Relaxed crystal structures

Mn3Fe4Pt6Al7 (P4mm), relaxed in r2SCAN:
{"group": "P4mm", "cell": {"a": 3.994, "c": 17.277}, "sites": [["Mn", "1a", 0, 0, 0.0003], ["Mn", "1b", 0.5, 0.5, 0], ["Pt", "2c", 0.5, 0, 0.1086], ["Mn", "1a", 0, 0, 0.2127], ["Al", "1b", 0.5, 0.5, 0.2095], ["Pt", "2c", 0.5, 0, 0.3201], ["Al", "1a", 0, 0, 0.4183], ["Al", "1b", 0.5, 0.5, 0.4188], ["Fe", "2c", 0.5, 0, 0.5111], ["Al", "1a", 0, 0, 0.6056], ["Al", "1b", 0.5, 0.5, 0.6057], ["Fe", "2c", 0.5, 0, 0.6997], ["Al", "1a", 0, 0, 0.7926], ["Al", "1b", 0.5, 0.5, 0.7925], ["Pt", "2c", 0.5, 0, 0.8889]]}

Mn3Fe4Pd8Al9 (P4/mmm), relaxed in r2SCAN:
{"group": "P4/mmm", "cell": {"a": 5.889, "c": 9.432}, "sites": [["Mn", "1a", 0, 0, 0], ["Mn", "2f", 0, 0.5, 0], ["Al", "1c", 0.5, 0.5, 0], ["Pd", "8r", 0.2527, 0.2527, 0.1828], ["Al", "2g", 0, 0, 0.3531], ["Al", "2h", 0.5, 0.5, 0.3562], ["Al", "4i", 0, 0.5, 0.3544], ["Fe", "4k", 0.2493, 0.2493, 0.5]]}
